Relaxed structures from a DFT study of Hf on Ru's site at the coherent twin boundary on (10-12) in Ru (P63/mmc)

They can include metastable forms and reference structures, such as a clean host or a free molecule. Learned potentials proposed many of the starting structures, and made any amorphous part.

A guest at one site (HfRu263), relaxed in r2SCAN:
264
Lattice="8.1128 -6.3332 0 8.1128 6.3332 0 0 0 34.8499" pbc="T T T"
Ru 2.704 -0.399 0.451
Ru 5.409 -0.398 0.453
Ru 8.114 -0.397 0.452
Ru 10.816 -0.397 0.452
Ru 13.521 -0.398 0.453
Ru 8.114 5.934 0.451
Ru 5.409 -4.147 0.969
Ru 8.114 -4.147 0.969
Ru 10.816 -4.147 0.969
Ru 5.409 2.186 0.969
Ru 8.112 2.185 0.971
Ru 10.817 2.185 0.971
Ru 4.054 -2.14 2.009
Ru 6.759 -2.139 2.004
Ru 9.465 -2.136 2.013
Ru 12.171 -2.139 2.004
Ru 6.763 4.193 2.009
Ru 9.465 4.194 2.006
Ru 4.055 0.452 2.549
Ru 6.761 0.457 2.546
Ru 12.169 0.457 2.546
Ru 14.875 0.452 2.549
Ru 1.352 0.46 2.554
Ru 9.465 0.456 2.557
Ru 5.409 -3.861 3.597
Ru 8.114 -3.859 3.606
Ru 10.816 -3.859 3.606
Ru 5.408 2.472 3.597
Ru 8.113 2.472 3.605
Ru 10.817 2.472 3.605
Ru 2.705 -1.269 4.097
Ru 5.408 -1.27 4.097
Ru 8.117 -1.273 4.089
Ru 10.813 -1.273 4.089
Ru 13.522 -1.27 4.097
Ru 8.113 5.064 4.097
Ru 1.352 0.72 5.179
Ru 4.054 0.718 5.182
Ru 6.762 0.72 5.179
Ru 9.465 0.701 5.213
Ru 12.168 0.72 5.179
Ru 14.876 0.718 5.182
Ru 4.06 -3.033 5.699
Ru 6.758 -3.046 5.695
Ru 9.465 -3.025 5.727
Ru 12.172 -3.046 5.695
Ru 6.757 3.3 5.699
Ru 9.465 3.295 5.711
Ru 2.701 -1.035 6.683
Ru 5.398 -1.045 6.672
Ru 8.067 -1.049 6.661
Ru 10.863 -1.049 6.661
Ru 13.532 -1.045 6.672
Ru 8.116 5.299 6.683
Ru 8.115 -4.656 7.316
Ru 2.702 1.677 7.316
Ru 5.403 1.712 7.329
Ru 8.079 1.742 7.312
Ru 10.851 1.742 7.312
Ru 13.527 1.712 7.329
Ru 9.465 -2.837 8.64
Ru 4.072 -2.723 8.64
Ru 6.785 -2.732 8.64
Ru 12.145 -2.732 8.64
Ru 1.352 -0.168 8.64
Ru 4.062 -0.151 8.64
Ru 14.868 -0.151 8.64
Ru 6.662 -0.146 8.64
Hf 9.465 -0.142 8.64
Ru 12.268 -0.146 8.64
Ru 6.745 3.61 8.64
Ru 9.465 3.578 8.64
Ru 8.115 -4.656 9.963
Ru 2.702 1.677 9.963
Ru 5.403 1.712 9.95
Ru 8.079 1.742 9.967
Ru 10.851 1.742 9.967
Ru 13.527 1.712 9.95
Ru 2.701 -1.035 10.596
Ru 5.398 -1.045 10.607
Ru 8.067 -1.049 10.618
Ru 10.863 -1.049 10.618
Ru 13.532 -1.045 10.607
Ru 8.116 5.299 10.596
Ru 4.06 -3.033 11.58
Ru 6.758 -3.046 11.584
Ru 9.465 -3.025 11.552
Ru 12.172 -3.046 11.584
Ru 6.757 3.3 11.58
Ru 9.465 3.295 11.568
Ru 1.352 0.72 12.101
Ru 4.054 0.718 12.097
Ru 6.762 0.72 12.101
Ru 9.465 0.701 12.066
Ru 12.168 0.72 12.101
Ru 14.876 0.718 12.097
Ru 2.705 -1.269 13.182
Ru 5.408 -1.27 13.182
Ru 8.117 -1.273 13.19
Ru 10.813 -1.273 13.19
Ru 13.522 -1.27 13.182
Ru 8.113 5.064 13.182
Ru 5.409 -3.861 13.682
Ru 8.114 -3.859 13.673
Ru 10.816 -3.859 13.673
Ru 5.408 2.472 13.682
Ru 8.113 2.472 13.674
Ru 10.817 2.472 13.674
Ru 1.352 0.46 14.725
Ru 4.055 0.452 14.73
Ru 6.761 0.457 14.733
Ru 9.465 0.456 14.722
Ru 12.169 0.457 14.733
Ru 14.875 0.452 14.73
Ru 4.054 -2.14 15.271
Ru 6.759 -2.139 15.275
Ru 9.465 -2.136 15.266
Ru 12.171 -2.139 15.275
Ru 6.763 4.193 15.271
Ru 9.465 4.194 15.273
Ru 5.409 -4.147 16.31
Ru 8.114 -4.147 16.31
Ru 10.816 -4.147 16.31
Ru 5.409 2.186 16.31
Ru 8.112 2.185 16.308
Ru 10.817 2.185 16.308
Ru 2.704 -0.399 16.828
Ru 5.409 -0.398 16.826
Ru 8.114 -0.397 16.827
Ru 10.816 -0.397 16.827
Ru 13.521 -0.398 16.826
Ru 8.114 5.934 16.828
Ru 4.056 -2.419 17.894
Ru 6.761 -2.417 17.893
Ru 9.465 -2.419 17.891
Ru 12.169 -2.417 17.893
Ru 6.761 3.914 17.894
Ru 9.465 3.917 17.892
Ru 6.761 -5.002 18.412
Ru 9.465 -5.003 18.412
Ru 4.056 1.331 18.412
Ru 6.761 1.331 18.411
Ru 9.465 1.332 18.412
Ru 12.169 1.331 18.411
Ru 2.705 -0.677 19.449
Ru 5.409 -0.676 19.448
Ru 8.112 -0.677 19.449
Ru 10.818 -0.677 19.449
Ru 13.521 -0.676 19.448
Ru 8.113 5.656 19.449
Ru 5.409 -3.27 19.989
Ru 8.113 -3.27 19.989
Ru 10.817 -3.27 19.989
Ru 5.408 3.063 19.989
Ru 8.113 3.063 19.988
Ru 10.817 3.063 19.988
Ru 1.352 1.044 21.047
Ru 4.057 1.045 21.045
Ru 6.761 1.044 21.045
Ru 9.465 1.044 21.046
Ru 12.169 1.044 21.045
Ru 14.873 1.045 21.045
Ru 4.057 -1.545 21.54
Ru 6.761 -1.545 21.539
Ru 9.465 -1.545 21.539
Ru 12.169 -1.545 21.539
Ru 6.761 4.788 21.54
Ru 9.465 4.789 21.538
Ru 5.409 -3.535 22.618
Ru 8.113 -3.535 22.617
Ru 10.817 -3.535 22.617
Ru 5.409 2.799 22.618
Ru 8.113 2.798 22.617
Ru 10.817 2.798 22.617
Ru 8.112 -6.116 23.149
Ru 2.705 0.217 23.149
Ru 5.408 0.217 23.148
Ru 8.113 0.217 23.149
Ru 10.817 0.217 23.149
Ru 13.522 0.217 23.148
Ru 4.056 -1.78 24.116
Ru 6.761 -1.78 24.116
Ru 9.465 -1.78 24.116
Ru 12.169 -1.78 24.116
Ru 6.761 4.553 24.116
Ru 9.465 4.553 24.116
Ru 6.761 -4.509 24.756
Ru 9.465 -4.509 24.756
Ru 4.056 1.824 24.756
Ru 6.761 1.823 24.757
Ru 9.465 1.824 24.756
Ru 12.169 1.823 24.757
Ru 5.408 -2.658 26.065
Ru 8.113 -2.658 26.065
Ru 10.817 -2.658 26.065
Ru 2.704 -0.069 26.065
Ru 5.408 -0.069 26.065
Ru 8.113 -0.068 26.065
Ru 10.817 -0.068 26.065
Ru 13.522 -0.069 26.065
Ru 5.409 3.675 26.065
Ru 8.112 3.675 26.065
Ru 10.818 3.675 26.065
Ru 8.113 6.264 26.065
Ru 6.761 -4.509 27.373
Ru 9.465 -4.509 27.373
Ru 4.056 1.824 27.373
Ru 6.761 1.823 27.373
Ru 9.465 1.824 27.373
Ru 12.169 1.823 27.373
Ru 4.056 -1.78 28.013
Ru 6.761 -1.78 28.013
Ru 9.465 -1.78 28.013
Ru 12.169 -1.78 28.013
Ru 6.761 4.553 28.013
Ru 9.465 4.553 28.013
Ru 8.112 -6.116 28.98
Ru 2.705 0.217 28.98
Ru 5.408 0.217 28.981
Ru 8.113 0.217 28.98
Ru 10.817 0.217 28.98
Ru 13.522 0.217 28.981
Ru 5.409 -3.535 29.512
Ru 8.113 -3.535 29.512
Ru 10.817 -3.535 29.512
Ru 5.409 2.799 29.512
Ru 8.113 2.798 29.512
Ru 10.817 2.798 29.512
Ru 4.057 -1.545 30.589
Ru 6.761 -1.545 30.59
Ru 9.465 -1.545 30.59
Ru 12.169 -1.545 30.59
Ru 6.761 4.788 30.589
Ru 9.465 4.789 30.591
Ru 1.352 1.044 31.082
Ru 4.057 1.045 31.084
Ru 6.761 1.044 31.084
Ru 9.465 1.044 31.083
Ru 12.169 1.044 31.084
Ru 14.873 1.045 31.084
Ru 5.409 -3.27 32.141
Ru 8.113 -3.27 32.14
Ru 10.817 -3.27 32.14
Ru 5.408 3.063 32.141
Ru 8.113 3.063 32.141
Ru 10.817 3.063 32.141
Ru 2.705 -0.677 32.68
Ru 5.409 -0.676 32.681
Ru 8.112 -0.677 32.68
Ru 10.818 -0.677 32.68
Ru 13.521 -0.676 32.681
Ru 8.113 5.656 32.68
Ru 6.761 -5.002 33.717
Ru 9.465 -5.003 33.717
Ru 4.056 1.331 33.717
Ru 6.761 1.331 33.718
Ru 9.465 1.332 33.717
Ru 12.169 1.331 33.718
Ru 4.056 -2.419 34.235
Ru 6.761 -2.417 34.236
Ru 9.465 -2.419 34.238
Ru 12.169 -2.417 34.236
Ru 6.761 3.914 34.235
Ru 9.465 3.917 34.237

A guest at one site (HfRu263), relaxed in r2SCAN:
264
Lattice="8.1128 -6.3332 0 8.1128 6.3332 0 0 0 34.8499" pbc="T T T"
Ru 2.705 -0.401 0.45
Ru 8.112 5.932 0.45
Ru 5.408 -0.397 0.453
Ru 8.112 -0.397 0.454
Ru 10.818 -0.397 0.454
Ru 13.522 -0.397 0.453
Ru 5.409 -4.146 0.972
Ru 8.112 -4.148 0.967
Ru 10.818 -4.148 0.967
Ru 5.408 2.188 0.972
Ru 8.113 2.185 0.969
Ru 10.817 2.185 0.969
Ru 4.056 -2.139 2.007
Ru 6.761 -2.136 2.006
Ru 9.465 -2.142 2.008
Ru 12.169 -2.136 2.006
Ru 6.761 4.194 2.007
Ru 9.465 4.199 2.011
Ru 1.352 0.457 2.55
Ru 6.759 0.457 2.548
Ru 12.171 0.457 2.548
Ru 4.057 0.456 2.553
Ru 9.465 0.455 2.552
Ru 14.873 0.456 2.553
Ru 5.407 -3.861 3.608
Ru 8.106 -3.862 3.594
Ru 10.823 -3.862 3.594
Ru 5.41 2.472 3.608
Ru 8.111 2.474 3.603
Ru 10.819 2.474 3.603
Ru 2.706 -1.27 4.099
Ru 5.413 -1.273 4.102
Ru 8.112 -1.269 4.098
Ru 10.818 -1.269 4.098
Ru 13.517 -1.273 4.102
Ru 8.111 5.063 4.099
Ru 1.352 0.733 5.182
Ru 4.064 0.718 5.165
Ru 6.76 0.726 5.175
Ru 9.465 0.722 5.18
Ru 12.17 0.726 5.175
Ru 14.866 0.718 5.165
Ru 4.06 -3.032 5.712
Ru 6.77 -3.033 5.718
Ru 9.465 -3.03 5.682
Ru 12.16 -3.033 5.718
Ru 6.757 3.302 5.712
Ru 9.465 3.307 5.709
Ru 2.703 -1.045 6.685
Ru 5.419 -1.041 6.686
Ru 8.101 -1.011 6.674
Ru 10.829 -1.011 6.674
Ru 13.511 -1.041 6.686
Ru 8.114 5.289 6.685
Ru 8.08 -4.725 7.255
Ru 2.737 1.609 7.255
Ru 5.404 1.692 7.325
Ru 8.116 1.717 7.322
Ru 10.814 1.717 7.322
Ru 13.526 1.692 7.325
Ru 4.052 -2.754 8.64
Ru 6.738 -2.725 8.64
Hf 9.465 -2.744 8.64
Ru 12.191 -2.725 8.64
Ru 1.352 -0.153 8.64
Ru 4.06 -0.178 8.64
Ru 14.87 -0.178 8.64
Ru 6.772 -0.139 8.64
Ru 9.465 -0.114 8.64
Ru 12.158 -0.139 8.64
Ru 6.765 3.579 8.64
Ru 9.465 3.594 8.64
Ru 8.08 -4.725 10.024
Ru 2.737 1.609 10.024
Ru 5.404 1.692 9.954
Ru 8.116 1.717 9.957
Ru 10.814 1.717 9.957
Ru 13.526 1.692 9.954
Ru 2.703 -1.045 10.594
Ru 5.419 -1.041 10.594
Ru 8.101 -1.011 10.605
Ru 10.829 -1.011 10.605
Ru 13.511 -1.041 10.594
Ru 8.114 5.289 10.594
Ru 4.06 -3.032 11.567
Ru 6.77 -3.033 11.561
Ru 9.465 -3.03 11.597
Ru 12.16 -3.033 11.561
Ru 6.757 3.302 11.567
Ru 9.465 3.307 11.57
Ru 1.352 0.733 12.097
Ru 4.064 0.718 12.114
Ru 6.76 0.726 12.104
Ru 9.465 0.722 12.099
Ru 12.17 0.726 12.104
Ru 14.866 0.718 12.114
Ru 2.706 -1.27 13.18
Ru 5.413 -1.273 13.177
Ru 8.112 -1.269 13.181
Ru 10.818 -1.269 13.181
Ru 13.517 -1.273 13.177
Ru 8.111 5.063 13.18
Ru 5.407 -3.861 13.671
Ru 8.106 -3.862 13.686
Ru 10.823 -3.862 13.686
Ru 5.41 2.472 13.671
Ru 8.111 2.474 13.676
Ru 10.819 2.474 13.676
Ru 1.352 0.457 14.73
Ru 4.057 0.456 14.727
Ru 6.759 0.457 14.732
Ru 9.465 0.455 14.728
Ru 12.171 0.457 14.732
Ru 14.873 0.456 14.727
Ru 4.056 -2.139 15.272
Ru 6.761 -2.136 15.273
Ru 9.465 -2.142 15.271
Ru 12.169 -2.136 15.273
Ru 6.761 4.194 15.272
Ru 9.465 4.199 15.268
Ru 5.409 -4.146 16.307
Ru 8.112 -4.148 16.312
Ru 10.818 -4.148 16.312
Ru 5.408 2.188 16.307
Ru 8.113 2.185 16.31
Ru 10.817 2.185 16.31
Ru 2.705 -0.401 16.83
Ru 5.408 -0.397 16.826
Ru 8.112 -0.397 16.825
Ru 10.818 -0.397 16.825
Ru 13.522 -0.397 16.826
Ru 8.112 5.932 16.83
Ru 4.057 -2.417 17.892
Ru 6.761 -2.418 17.894
Ru 9.465 -2.418 17.893
Ru 12.169 -2.418 17.894
Ru 6.76 3.917 17.892
Ru 9.465 3.916 17.893
Ru 6.76 -5.001 18.412
Ru 9.465 -5.003 18.413
Ru 4.057 1.332 18.412
Ru 6.761 1.332 18.411
Ru 9.465 1.334 18.41
Ru 12.169 1.332 18.411
Ru 2.705 -0.677 19.45
Ru 5.408 -0.677 19.449
Ru 8.113 -0.677 19.449
Ru 10.817 -0.677 19.449
Ru 13.522 -0.677 19.449
Ru 8.112 5.656 19.45
Ru 5.409 -3.27 19.989
Ru 8.113 -3.27 19.989
Ru 10.817 -3.27 19.989
Ru 5.408 3.063 19.989
Ru 8.112 3.063 19.988
Ru 10.818 3.063 19.988
Ru 1.352 1.045 21.046
Ru 4.056 1.044 21.046
Ru 6.761 1.045 21.044
Ru 9.465 1.045 21.045
Ru 12.169 1.045 21.044
Ru 14.873 1.044 21.046
Ru 4.057 -1.544 21.539
Ru 6.761 -1.544 21.54
Ru 9.465 -1.544 21.54
Ru 12.169 -1.544 21.54
Ru 6.761 4.789 21.539
Ru 9.465 4.789 21.54
Ru 5.408 -3.534 22.618
Ru 8.113 -3.534 22.617
Ru 10.817 -3.534 22.617
Ru 5.409 2.799 22.618
Ru 8.112 2.799 22.617
Ru 10.817 2.799 22.617
Ru 8.113 -6.115 23.149
Ru 2.704 0.218 23.149
Ru 5.408 0.218 23.149
Ru 8.113 0.218 23.149
Ru 10.817 0.218 23.149
Ru 13.521 0.218 23.149
Ru 4.056 -1.78 24.116
Ru 6.761 -1.779 24.116
Ru 9.465 -1.779 24.117
Ru 12.169 -1.779 24.116
Ru 6.761 4.554 24.116
Ru 9.465 4.554 24.116
Ru 6.761 -4.509 24.756
Ru 9.465 -4.508 24.755
Ru 4.056 1.824 24.756
Ru 6.761 1.824 24.756
Ru 9.465 1.824 24.756
Ru 12.169 1.824 24.756
Ru 5.409 -2.657 26.065
Ru 8.112 -2.657 26.065
Ru 10.818 -2.657 26.065
Ru 2.704 -0.068 26.065
Ru 5.409 -0.068 26.065
Ru 8.113 -0.068 26.065
Ru 10.817 -0.068 26.065
Ru 13.521 -0.068 26.065
Ru 5.408 3.676 26.065
Ru 8.113 3.676 26.065
Ru 10.817 3.676 26.065
Ru 8.113 6.265 26.065
Ru 6.761 -4.509 27.373
Ru 9.465 -4.508 27.374
Ru 4.056 1.824 27.373
Ru 6.761 1.824 27.373
Ru 9.465 1.824 27.373
Ru 12.169 1.824 27.373
Ru 4.056 -1.78 28.013
Ru 6.761 -1.779 28.013
Ru 9.465 -1.779 28.012
Ru 12.169 -1.779 28.013
Ru 6.761 4.554 28.013
Ru 9.465 4.554 28.013
Ru 8.113 -6.115 28.98
Ru 2.704 0.218 28.98
Ru 5.408 0.218 28.98
Ru 8.113 0.218 28.981
Ru 10.817 0.218 28.981
Ru 13.521 0.218 28.98
Ru 5.408 -3.534 29.511
Ru 8.113 -3.534 29.512
Ru 10.817 -3.534 29.512
Ru 5.409 2.799 29.511
Ru 8.112 2.799 29.512
Ru 10.817 2.799 29.512
Ru 4.057 -1.544 30.59
Ru 6.761 -1.544 30.589
Ru 9.465 -1.544 30.59
Ru 12.169 -1.544 30.589
Ru 6.761 4.789 30.59
Ru 9.465 4.789 30.59
Ru 1.352 1.045 31.083
Ru 4.056 1.044 31.083
Ru 6.761 1.045 31.085
Ru 9.465 1.045 31.084
Ru 12.169 1.045 31.085
Ru 14.873 1.044 31.083
Ru 5.409 -3.27 32.14
Ru 8.113 -3.27 32.14
Ru 10.817 -3.27 32.14
Ru 5.408 3.063 32.14
Ru 8.112 3.063 32.141
Ru 10.818 3.063 32.141
Ru 2.705 -0.677 32.679
Ru 5.408 -0.677 32.68
Ru 8.113 -0.677 32.68
Ru 10.817 -0.677 32.68
Ru 13.522 -0.677 32.68
Ru 8.112 5.656 32.679
Ru 6.76 -5.001 33.717
Ru 9.465 -5.003 33.716
Ru 4.057 1.332 33.717
Ru 6.761 1.332 33.718
Ru 9.465 1.334 33.72
Ru 12.169 1.332 33.718
Ru 4.057 -2.417 34.237
Ru 6.761 -2.418 34.235
Ru 9.465 -2.418 34.237
Ru 12.169 -2.418 34.235
Ru 6.76 3.917 34.237
Ru 9.465 3.916 34.236

A guest at one site (HfRu263), relaxed in r2SCAN:
264
Lattice="8.1128 -6.3332 0 8.1128 6.3332 0 0 0 34.8499" pbc="T T T"
Ru 2.706 -0.407 0.444
Ru 5.409 -0.408 0.45
Ru 8.113 -0.406 0.45
Ru 10.817 -0.408 0.45
Ru 13.519 -0.407 0.444
Ru 8.113 5.927 0.449
Ru 5.409 -4.153 0.958
Ru 8.113 -4.155 0.967
Ru 10.816 -4.153 0.958
Ru 5.409 2.173 0.967
Ru 8.113 2.181 0.973
Ru 10.817 2.173 0.967
Ru 4.055 -2.151 1.995
Ru 12.17 -2.151 1.995
Ru 6.76 -2.147 2.006
Ru 9.465 -2.147 2.006
Ru 6.762 4.185 2.005
Ru 9.464 4.185 2.005
Ru 1.349 0.442 2.533
Ru 4.063 0.441 2.55
Ru 6.758 0.447 2.545
Ru 9.467 0.447 2.545
Ru 12.163 0.441 2.55
Ru 14.876 0.442 2.533
Ru 5.398 -3.878 3.58
Ru 8.113 -3.876 3.597
Ru 10.828 -3.878 3.58
Ru 5.412 2.464 3.609
Ru 8.113 2.461 3.602
Ru 10.814 2.464 3.609
Ru 2.708 -1.291 4.087
Ru 5.402 -1.276 4.099
Ru 8.113 -1.282 4.109
Ru 10.824 -1.276 4.099
Ru 13.517 -1.291 4.087
Ru 8.113 5.057 4.115
Ru 1.372 0.688 5.148
Ru 14.853 0.688 5.148
Ru 4.059 0.706 5.181
Ru 6.766 0.703 5.188
Ru 9.46 0.703 5.188
Ru 12.167 0.706 5.181
Ru 6.719 -3.017 5.642
Ru 9.507 -3.017 5.642
Ru 4.059 -3.038 5.707
Ru 12.167 -3.038 5.707
Ru 6.764 3.284 5.699
Ru 9.462 3.284 5.699
Ru 8.113 -1.083 6.698
Ru 2.702 -1.037 6.674
Ru 5.413 -1.039 6.701
Ru 10.812 -1.039 6.701
Ru 13.523 -1.037 6.674
Ru 8.113 5.261 6.693
Hf 8.113 -4.54 7.326
Ru 2.769 1.695 7.337
Ru 5.407 1.695 7.331
Ru 8.113 1.708 7.338
Ru 10.819 1.695 7.331
Ru 13.457 1.695 7.337
Ru 4.037 -2.759 8.646
Ru 12.188 -2.759 8.646
Ru 1.389 -0.163 8.642
Ru 4.037 -0.168 8.647
Ru 12.188 -0.168 8.647
Ru 14.836 -0.163 8.642
Ru 6.785 -0.133 8.639
Ru 9.44 -0.133 8.639
Ru 6.768 3.573 8.656
Ru 9.458 3.573 8.656
Ru 6.711 -2.678 8.785
Ru 9.515 -2.678 8.785
Ru 8.113 -4.683 10.042
Ru 2.704 1.694 9.957
Ru 5.408 1.692 9.966
Ru 8.113 1.704 9.962
Ru 10.818 1.692 9.966
Ru 13.521 1.694 9.957
Ru 2.707 -1.025 10.616
Ru 5.419 -1.007 10.602
Ru 8.113 -1.032 10.599
Ru 10.807 -1.007 10.602
Ru 13.519 -1.025 10.616
Ru 8.113 5.33 10.585
Ru 4.06 -3.021 11.569
Ru 6.753 -3.019 11.571
Ru 9.472 -3.019 11.571
Ru 12.166 -3.021 11.569
Ru 6.764 3.316 11.562
Ru 9.462 3.316 11.562
Ru 1.362 0.721 12.121
Ru 4.056 0.732 12.101
Ru 6.758 0.737 12.109
Ru 9.467 0.737 12.109
Ru 12.17 0.732 12.101
Ru 14.863 0.721 12.121
Ru 2.706 -1.259 13.18
Ru 5.408 -1.258 13.181
Ru 8.113 -1.261 13.175
Ru 10.818 -1.258 13.181
Ru 13.52 -1.259 13.18
Ru 8.113 5.066 13.182
Ru 8.113 -3.853 13.68
Ru 5.407 -3.845 13.679
Ru 10.819 -3.845 13.679
Ru 5.41 2.482 13.672
Ru 8.113 2.49 13.669
Ru 10.815 2.482 13.672
Ru 1.353 0.463 14.737
Ru 4.057 0.462 14.733
Ru 6.762 0.464 14.732
Ru 9.464 0.464 14.732
Ru 12.169 0.462 14.733
Ru 14.872 0.463 14.737
Ru 4.057 -2.13 15.271
Ru 6.761 -2.131 15.27
Ru 9.465 -2.131 15.27
Ru 12.169 -2.13 15.271
Ru 6.761 4.202 15.274
Ru 9.465 4.202 15.274
Ru 5.409 -4.139 16.31
Ru 8.113 -4.139 16.309
Ru 10.817 -4.139 16.31
Ru 5.409 2.197 16.306
Ru 8.113 2.191 16.311
Ru 10.817 2.197 16.306
Ru 2.705 -0.389 16.827
Ru 5.409 -0.39 16.828
Ru 8.113 -0.388 16.825
Ru 10.817 -0.39 16.828
Ru 13.521 -0.389 16.827
Ru 8.113 5.941 16.83
Ru 4.056 -2.412 17.894
Ru 6.761 -2.41 17.892
Ru 9.465 -2.41 17.892
Ru 12.17 -2.412 17.894
Ru 6.76 3.923 17.892
Ru 9.466 3.923 17.892
Ru 6.761 -4.996 18.412
Ru 9.465 -4.996 18.412
Ru 4.057 1.337 18.412
Ru 6.76 1.336 18.412
Ru 9.465 1.336 18.412
Ru 12.168 1.337 18.412
Ru 2.704 -0.672 19.449
Ru 5.409 -0.671 19.447
Ru 8.113 -0.672 19.449
Ru 10.817 -0.671 19.447
Ru 13.522 -0.672 19.449
Ru 8.113 5.662 19.449
Ru 5.409 -3.265 19.988
Ru 8.113 -3.265 19.987
Ru 10.817 -3.265 19.988
Ru 5.408 3.069 19.987
Ru 8.113 3.068 19.989
Ru 10.817 3.069 19.987
Ru 1.352 1.049 21.044
Ru 4.057 1.049 21.045
Ru 6.76 1.049 21.044
Ru 9.465 1.049 21.044
Ru 12.169 1.049 21.045
Ru 14.873 1.049 21.044
Ru 4.057 -1.541 21.539
Ru 6.761 -1.541 21.538
Ru 9.465 -1.541 21.538
Ru 12.169 -1.541 21.539
Ru 6.761 4.792 21.539
Ru 9.465 4.792 21.539
Ru 5.409 -3.531 22.616
Ru 8.113 -3.531 22.617
Ru 10.817 -3.531 22.616
Ru 5.409 2.802 22.616
Ru 8.113 2.802 22.616
Ru 10.817 2.802 22.616
Ru 8.113 -6.113 23.146
Ru 2.704 0.22 23.147
Ru 5.409 0.22 23.145
Ru 8.113 0.219 23.147
Ru 10.817 0.22 23.145
Ru 13.521 0.22 23.147
Ru 4.056 -1.777 24.115
Ru 6.761 -1.778 24.115
Ru 9.465 -1.778 24.115
Ru 12.169 -1.777 24.115
Ru 6.761 4.556 24.115
Ru 9.465 4.556 24.115
Ru 6.761 -4.51 24.754
Ru 9.465 -4.51 24.754
Ru 4.056 1.823 24.755
Ru 6.761 1.823 24.754
Ru 9.465 1.823 24.754
Ru 12.169 1.823 24.755
Ru 5.409 -2.659 26.061
Ru 8.113 -2.659 26.062
Ru 10.817 -2.659 26.061
Ru 2.704 -0.07 26.061
Ru 5.409 -0.07 26.064
Ru 8.113 -0.07 26.061
Ru 10.817 -0.07 26.064
Ru 13.521 -0.07 26.061
Ru 5.409 3.674 26.061
Ru 8.113 3.674 26.062
Ru 10.817 3.674 26.061
Ru 8.113 6.263 26.064
Ru 6.761 -4.511 27.371
Ru 9.465 -4.511 27.371
Ru 4.056 1.821 27.371
Ru 6.761 1.822 27.371
Ru 9.465 1.822 27.371
Ru 12.169 1.821 27.371
Ru 4.056 -1.784 28.01
Ru 6.761 -1.784 28.01
Ru 9.465 -1.784 28.01
Ru 12.169 -1.784 28.01
Ru 6.76 4.549 28.01
Ru 9.465 4.549 28.01
Ru 8.113 -6.121 28.976
Ru 2.704 0.213 28.977
Ru 5.409 0.212 28.975
Ru 8.113 0.213 28.978
Ru 10.817 0.212 28.975
Ru 13.521 0.213 28.977
Ru 5.409 -3.54 29.509
Ru 8.113 -3.54 29.509
Ru 10.817 -3.54 29.509
Ru 5.409 2.793 29.509
Ru 8.113 2.793 29.508
Ru 10.817 2.793 29.509
Ru 4.057 -1.551 30.586
Ru 6.761 -1.551 30.587
Ru 9.464 -1.551 30.587
Ru 12.169 -1.551 30.586
Ru 6.761 4.782 30.586
Ru 9.465 4.782 30.586
Ru 1.353 1.038 31.08
Ru 4.057 1.038 31.08
Ru 6.76 1.037 31.08
Ru 9.465 1.037 31.08
Ru 12.169 1.038 31.08
Ru 14.873 1.038 31.08
Ru 5.409 -3.276 32.138
Ru 8.113 -3.276 32.136
Ru 10.817 -3.276 32.138
Ru 5.409 3.056 32.136
Ru 8.113 3.056 32.138
Ru 10.817 3.056 32.136
Ru 2.703 -0.684 32.675
Ru 5.409 -0.685 32.676
Ru 8.113 -0.681 32.679
Ru 10.816 -0.685 32.676
Ru 13.523 -0.684 32.675
Ru 8.113 5.648 32.676
Ru 6.762 -5.01 33.712
Ru 9.464 -5.01 33.712
Ru 4.057 1.322 33.712
Ru 6.762 1.323 33.714
Ru 9.464 1.323 33.714
Ru 12.168 1.322 33.712
Ru 4.056 -2.428 34.23
Ru 6.761 -2.426 34.233
Ru 9.465 -2.426 34.233
Ru 12.17 -2.428 34.23
Ru 6.761 3.906 34.231
Ru 9.465 3.906 34.231
